Relaxed structures: Cmc21 Si2N2O(110) on R3m InGaZnO4(11-20)

4 cells of Si2N2O(110) on 2 of InGaZnO4(11-20), with [001] along [2-201]; the film is strained by +0.4% and −3.2% in the plane and +0.4% along its normal. The learned potential PET-MAD placed the film on the substrate, for up to three pairs of terminations. DFT then relaxed up to 6 Å on each side of the interface, with the rest of the substrate held and the rest of the film rigid, and the same atoms of each slab alone.

The interface (22 Ga, 22 In, 64 N, 120 O, 64 Si and 22 Zn atoms), relaxed in r2SCAN+rVV10:
314
Lattice="-3.822 8.5737 0 -11.4659 0 0 0 0 50.4" pbc="T T F"
O -13.31 4.18 7.337
O -7.577 4.18 7.337
O -11.153 2.14 7.447
O -5.42 2.14 7.447
O -13.363 7.833 7.367
O -7.63 7.833 7.367
O -9.683 5.733 7.48
O -3.95 5.733 7.48
In -9.531 3.436 7.595
In -3.798 3.436 7.595
Ga -13.57 6.018 7.608
Ga -7.837 6.018 7.608
Zn -11.1 0.28 7.706
Zn -5.367 0.28 7.706
O -8.553 2 9.007
O -2.82 2 9.007
In -12.398 3.05 9.008
In -6.665 3.05 9.008
O -10.439 8.067 8.975
O -4.706 8.067 8.975
Zn -12.371 8.566 8.989
Zn -6.638 8.566 8.989
Ga -10.542 6.088 9.089
Ga -4.809 6.088 9.089
O -12.428 6.097 9.152
O -6.695 6.097 9.152
O -10.586 4.138 9.321
O -4.853 4.138 9.321
O -11.488 1.94 10.737
O -5.755 1.94 10.737
O -7.678 4.095 10.731
O -1.945 4.095 10.731
O -9.55 6.177 10.746
O -3.817 6.177 10.746
O -13.33 8.072 10.701
O -7.597 8.072 10.701
In -9.554 2.963 10.764
In -3.821 2.963 10.764
Ga -13.383 6.053 10.769
Ga -7.65 6.053 10.769
Zn -15.267 8.552 10.758
Zn -9.534 8.552 10.758
Zn -8.599 0.006 12.394
Zn -2.866 0.006 12.394
O -8.599 1.974 12.394
O -2.866 1.974 12.394
In -12.421 3.033 12.394
In -6.688 3.033 12.394
O -10.51 4.107 12.394
O -4.777 4.107 12.394
O -12.421 6.074 12.394
Ga -10.51 6.055 12.394
O -6.688 6.074 12.394
Ga -4.777 6.055 12.394
O -10.51 8.024 12.394
O -4.777 8.024 12.394
Zn -11.466 0.006 14.049
Zn -5.733 0.006 14.049
O -11.466 1.974 14.049
O -5.733 1.974 14.049
In -9.555 3.033 14.049
In -3.822 3.033 14.049
O -7.644 4.107 14.049
O -1.911 4.107 14.049
Ga -13.377 6.055 14.049
O -9.555 6.074 14.049
Ga -7.644 6.055 14.049
O -3.822 6.074 14.049
O -13.377 8.024 14.049
O -7.644 8.024 14.049
Zn -8.599 0.006 15.704
Zn -2.866 0.006 15.704
O -8.599 1.974 15.704
O -2.866 1.974 15.704
In -12.421 3.033 15.704
In -6.688 3.033 15.704
O -10.51 4.107 15.704
O -4.777 4.107 15.704
O -12.421 6.074 15.704
Ga -10.51 6.055 15.704
O -6.688 6.074 15.704
Ga -4.777 6.055 15.704
O -10.51 8.024 15.704
O -4.777 8.024 15.704
Zn -11.466 0.006 17.359
Zn -5.733 0.006 17.359
O -11.466 1.974 17.359
O -5.733 1.974 17.359
In -9.555 3.033 17.359
In -3.822 3.033 17.359
O -7.644 4.107 17.359
O -1.911 4.107 17.359
Ga -13.377 6.055 17.359
O -9.555 6.074 17.359
Ga -7.644 6.055 17.359
O -3.822 6.074 17.359
O -13.377 8.024 17.359
O -7.644 8.024 17.359
Zn -8.599 0.006 19.014
Zn -2.866 0.006 19.014
O -8.599 1.974 19.014
O -2.866 1.974 19.014
In -12.421 3.033 19.014
In -6.688 3.033 19.014
O -10.51 4.107 19.014
O -4.777 4.107 19.014
O -12.421 6.074 19.014
Ga -10.51 6.055 19.014
O -6.688 6.074 19.014
Ga -4.777 6.055 19.014
O -10.51 8.024 19.014
O -4.777 8.024 19.014
O -11.391 1.931 20.614
O -5.747 1.971 20.59
O -1.928 4.025 20.647
Ga -13.383 6.007 20.603
O -3.785 6.118 20.63
Zn -5.72 0.016 20.682
In -3.834 3.018 20.661
In -9.535 3.088 20.688
O -7.59 4.132 20.739
O -9.572 5.992 20.676
Ga -7.641 6.05 20.723
O -7.679 7.976 20.674
O -13.314 8.086 20.708
Zn -15.257 8.537 20.674
Zn -8.414 0.263 22.106
O -12.416 5.985 22.128
O -2.873 1.767 22.178
In -12.455 2.758 22.239
In -6.567 3.102 22.348
O -10.69 3.976 22.325
Zn -6.571 8.425 22.274
O -4.6 4.155 22.38
Ga -10.528 5.945 22.368
O -6.559 6.211 22.386
Ga -4.613 6.163 22.386
O -10.56 7.882 22.362
O -4.672 8.122 22.358
O -8.543 2.17 22.462
O -5.587 1.649 23.379
O -9.072 5.597 23.6
Ga -13.314 5.385 23.662
O -3.377 6.385 23.783
In -3.842 2.652 23.92
O -1.966 3.603 23.882
Zn -9.588 8.457 23.895
In -9.546 3.539 24.044
Ga -7.343 6.056 24.152
O -6.691 4.114 24.25
O -7.634 8.013 24.294
O -10.581 1.562 24.407
Zn -14.476 8.166 24.513
O -11.933 6.094 24.573
N -4.188 1.673 25.752
N -10.825 3.763 25.777
Si -3.999 0.023 25.869
Si -6.224 4.274 25.866
N -6.548 5.926 25.893
N -13.14 8.019 25.949
Si -10.822 2.09 25.975
Si -12.55 6.46 26.02
O -9.22 7.789 26.259
O -0.646 1.2 26.388
O -13.789 5.408 26.369
O -7.257 3.186 26.486
N -4.694 4.114 26.738
N -6.624 8.345 27.038
N -9.542 1.885 27.12
N -11.295 6.235 27.135
Si -4.209 2.517 27.214
Si -10.806 4.612 27.264
Si -6.137 6.743 27.323
Si -9.033 0.285 27.382
Si -3.587 5.315 27.41
Si -10.256 7.504 27.54
Si -1.765 1.031 27.56
Si -8.442 3.107 27.603
N -4.451 6.755 27.729
N -2.607 2.474 27.846
N -7.364 0.312 27.851
N -9.193 4.611 27.854
O -5.164 1.821 28.337
O -11.808 3.859 28.329
O -6.934 6.033 28.558
O -13.7 8.169 28.598
Si -6.615 1.409 28.947
Si -1.83 3.559 28.923
N -0.978 0.589 29.01
N -2.9 4.896 28.959
Si -8.47 5.693 28.978
N -9.443 7.098 28.996
Si -3.768 7.802 28.954
N -7.649 2.743 29.059
N -6.491 0.689 30.5
N -1.724 2.843 30.49
N -8.452 4.969 30.525
Si -3.331 5.439 30.549
N -3.708 7.094 30.515
Si -1.415 1.165 30.567
Si -8.108 3.307 30.592
Si -10.001 7.591 30.559
O -2.668 0.268 31.08
O -9.357 2.412 31.08
O -4.579 4.555 31.08
O -11.268 6.699 31.08
N -11.586 0.981 31.685
N -6.809 3.125 31.685
N -13.497 5.268 31.685
N -8.72 7.411 31.685
Si -6.337 1.521 32
Si -13.025 3.665 32
Si -8.248 5.808 32
Si -14.937 7.952 32
Si -3.825 0.071 32.202
Si -10.513 2.215 32.202
Si -5.736 4.358 32.202
Si -12.424 6.502 32.202
N -4.701 1.495 32.516
N -11.39 3.638 32.516
N -6.612 5.781 32.516
N -13.301 7.925 32.516
O -7.251 0.794 33.13
O -2.474 2.938 33.13
O -9.162 5.081 33.13
O -4.385 7.225 33.13
Si -8.75 0.434 33.638
Si -3.973 2.578 33.638
Si -10.661 4.721 33.638
Si -5.884 6.864 33.638
N -9.773 1.792 33.696
N -4.995 3.935 33.696
N -11.684 6.079 33.696
N -6.906 8.222 33.696
N -3.881 1.867 35.195
N -10.569 4.011 35.195
N -5.792 6.154 35.195
N -12.48 8.298 35.195
Si -3.546 0.202 35.251
Si -10.234 2.345 35.251
Si -5.457 4.489 35.251
Si -12.145 6.632 35.251
O -11.49 1.455 35.768
O -6.712 3.598 35.768
O -13.401 5.742 35.768
O -8.623 7.885 35.768
N -2.254 0.024 36.373
N -8.942 2.167 36.373
N -4.165 4.311 36.373
N -10.853 6.454 36.373
Si -8.47 0.564 36.687
Si -3.693 2.708 36.687
Si -10.381 4.851 36.687
Si -5.604 6.995 36.687
Si -1.18 1.258 36.89
Si -7.869 3.401 36.89
Si -3.092 5.545 36.89
Si -9.78 7.688 36.89
N -6.835 0.537 37.203
N -2.057 2.681 37.203
N -8.746 4.824 37.203
N -3.968 6.968 37.203
O -4.607 1.981 37.817
O -11.295 4.124 37.817
O -6.518 6.268 37.817
O -13.206 8.411 37.817
Si -6.107 1.622 38.321
Si -12.795 3.766 38.321
Si -8.018 5.909 38.321
Si -14.706 8.053 38.321
N -0.427 0.844 38.378
N -7.116 2.987 38.378
N -2.338 5.131 38.378
N -9.027 7.274 38.378
N -6.03 0.903 39.878
Si -0.921 1.374 39.932
N -12.718 3.046 39.878
Si -7.609 3.517 39.932
N -7.941 5.19 39.878
Si -2.832 5.66 39.932
N -14.629 7.333 39.878
Si -9.52 7.804 39.932
O -2.207 0.487 40.379
O -8.895 2.63 40.379
O -4.118 4.774 40.379
O -10.806 6.917 40.379
N -11.1 1.202 41.072
N -6.322 3.346 41.072
N -13.011 5.489 41.072
N -8.233 7.633 41.072
Si -5.807 1.753 41.351
Si -12.495 3.896 41.351
Si -7.718 6.04 41.351
Si -14.406 8.183 41.351
Si -3.291 0.276 41.614
Si -9.979 2.42 41.614
Si -5.202 4.563 41.614
Si -11.89 6.707 41.614
N -4.164 1.728 41.825
N -10.852 3.872 41.825
N -6.075 6.015 41.825
N -12.764 8.158 41.825
O -6.649 0.933 42.514
O -1.871 3.076 42.514
O -8.559 5.22 42.514
O -3.782 7.363 42.514
Si -8.24 0.868 42.631
Si -3.462 3.011 42.631
Si -10.151 5.154 42.631
Si -5.373 7.298 42.631
N -9.19 2.087 43.051
N -4.412 4.23 43.051
N -11.101 6.373 43.051
N -6.323 8.517 43.051

The strained slab of Cmc21 Si2N2O(110) alone (64 N, 32 O and 64 Si atoms), relaxed in r2SCAN+rVV10:
160
Lattice="-3.822 8.5737 0 -11.4659 0 0 0 0 30.24" pbc="T T F"
N -4.496 1.649 6.514
N -11.184 3.792 6.514
N -6.407 5.936 6.514
N -13.095 8.079 6.514
Si -4.22 0.127 6.921
Si -10.908 2.27 6.921
Si -6.13 4.413 6.921
Si -12.819 6.557 6.921
O -0.545 1.122 7.043
O -7.234 3.266 7.042
O -2.456 5.409 7.043
O -9.145 7.552 7.042
N -9.478 1.943 7.721
N -4.701 4.086 7.721
N -11.389 6.229 7.721
N -6.612 8.373 7.721
Si -8.99 0.32 7.945
Si -4.213 2.464 7.945
Si -10.901 4.607 7.945
Si -6.124 6.75 7.945
Si -1.716 1.041 8.207
Si -8.405 3.184 8.206
Si -3.627 5.328 8.207
Si -10.316 7.471 8.206
N -7.33 0.346 8.483
N -2.553 2.49 8.483
N -9.241 4.633 8.483
N -4.464 6.777 8.483
O -5.09 1.808 9.189
O -11.778 3.951 9.188
O -7.001 6.095 9.188
O -13.689 8.238 9.188
Si -6.604 1.42 9.629
Si -1.827 3.563 9.629
Si -8.515 5.707 9.629
Si -3.738 7.85 9.629
N -0.946 0.639 9.682
N -7.634 2.783 9.683
N -2.856 4.926 9.682
N -9.545 7.07 9.683
N -6.544 0.697 11.186
Si -1.425 1.176 11.244
N -1.767 2.84 11.186
Si -8.113 3.32 11.244
N -8.455 4.984 11.186
Si -3.336 5.463 11.244
N -3.678 7.127 11.186
Si -10.024 7.607 11.244
O -2.677 0.283 11.756
O -9.366 2.426 11.756
O -4.588 4.569 11.756
O -11.277 6.713 11.756
N -11.596 0.995 12.361
N -6.818 3.139 12.361
N -13.507 5.282 12.361
N -8.729 7.426 12.361
Si -6.346 1.536 12.675
Si -13.035 3.679 12.675
Si -8.257 5.822 12.675
Si -14.946 7.966 12.675
Si -3.834 0.086 12.878
Si -10.523 2.229 12.878
Si -5.745 4.372 12.878
Si -12.434 6.516 12.878
N -4.711 1.509 13.191
N -11.399 3.652 13.191
N -6.622 5.796 13.191
N -13.31 7.939 13.191
O -7.26 0.809 13.805
O -2.483 2.952 13.805
O -9.171 5.095 13.805
O -4.394 7.239 13.805
Si -8.76 0.449 14.313
Si -3.982 2.592 14.313
Si -10.671 4.735 14.313
Si -5.893 6.879 14.313
N -9.782 1.806 14.371
N -5.005 3.95 14.371
N -11.693 6.093 14.371
N -6.916 8.236 14.371
Si -3.555 0.216 15.926
N -3.89 1.882 15.87
Si -10.244 2.359 15.926
N -10.579 4.025 15.87
Si -5.466 4.503 15.926
N -5.801 6.169 15.87
Si -12.155 6.646 15.926
N -12.489 8.312 15.87
O -11.499 1.469 16.443
O -6.722 3.612 16.443
O -13.41 5.756 16.443
O -8.633 7.899 16.443
N -2.263 0.038 17.048
N -8.951 2.182 17.048
N -4.174 4.325 17.048
N -10.862 6.469 17.048
Si -8.48 0.579 17.362
Si -3.702 2.722 17.362
Si -10.391 4.865 17.362
Si -5.613 7.009 17.362
Si -1.19 1.272 17.565
Si -7.878 3.415 17.565
Si -3.101 5.559 17.565
Si -9.789 7.702 17.565
N -6.844 0.552 17.878
N -2.067 2.695 17.878
N -8.755 4.839 17.878
N -3.978 6.982 17.878
O -4.616 1.995 18.492
O -11.305 4.138 18.492
O -6.527 6.282 18.492
O -13.216 8.425 18.492
Si -6.116 1.637 18.996
Si -12.804 3.78 18.996
Si -8.027 5.923 18.996
Si -14.715 8.067 18.996
N -0.436 0.858 19.053
N -7.125 3.002 19.053
N -2.347 5.145 19.053
N -9.036 7.288 19.053
N -6.039 0.917 20.553
Si -0.93 1.388 20.607
N -12.728 3.061 20.553
Si -7.619 3.531 20.607
N -7.95 5.204 20.553
Si -2.841 5.675 20.607
N -14.639 7.348 20.553
Si -9.53 7.818 20.607
O -2.216 0.501 21.054
O -8.904 2.644 21.054
O -4.127 4.788 21.054
O -10.815 6.931 21.054
N -11.109 1.217 21.747
N -6.332 3.36 21.747
N -13.02 5.503 21.747
N -8.243 7.647 21.747
Si -5.816 1.767 22.026
Si -12.504 3.91 22.026
Si -7.727 6.054 22.026
Si -14.416 8.197 22.026
Si -3.3 0.291 22.289
Si -9.988 2.434 22.289
Si -5.211 4.577 22.289
Si -11.899 6.721 22.289
N -4.173 1.742 22.5
N -10.862 3.886 22.5
N -6.084 6.029 22.5
N -12.773 8.173 22.5
O -6.658 0.947 23.19
O -1.88 3.091 23.19
O -8.569 5.234 23.19
O -3.791 7.377 23.19
Si -8.249 0.882 23.306
Si -3.472 3.025 23.306
Si -10.16 5.169 23.306
Si -5.383 7.312 23.306
N -9.199 2.101 23.726
N -4.422 4.244 23.726
N -11.11 6.388 23.726
N -6.333 8.531 23.726
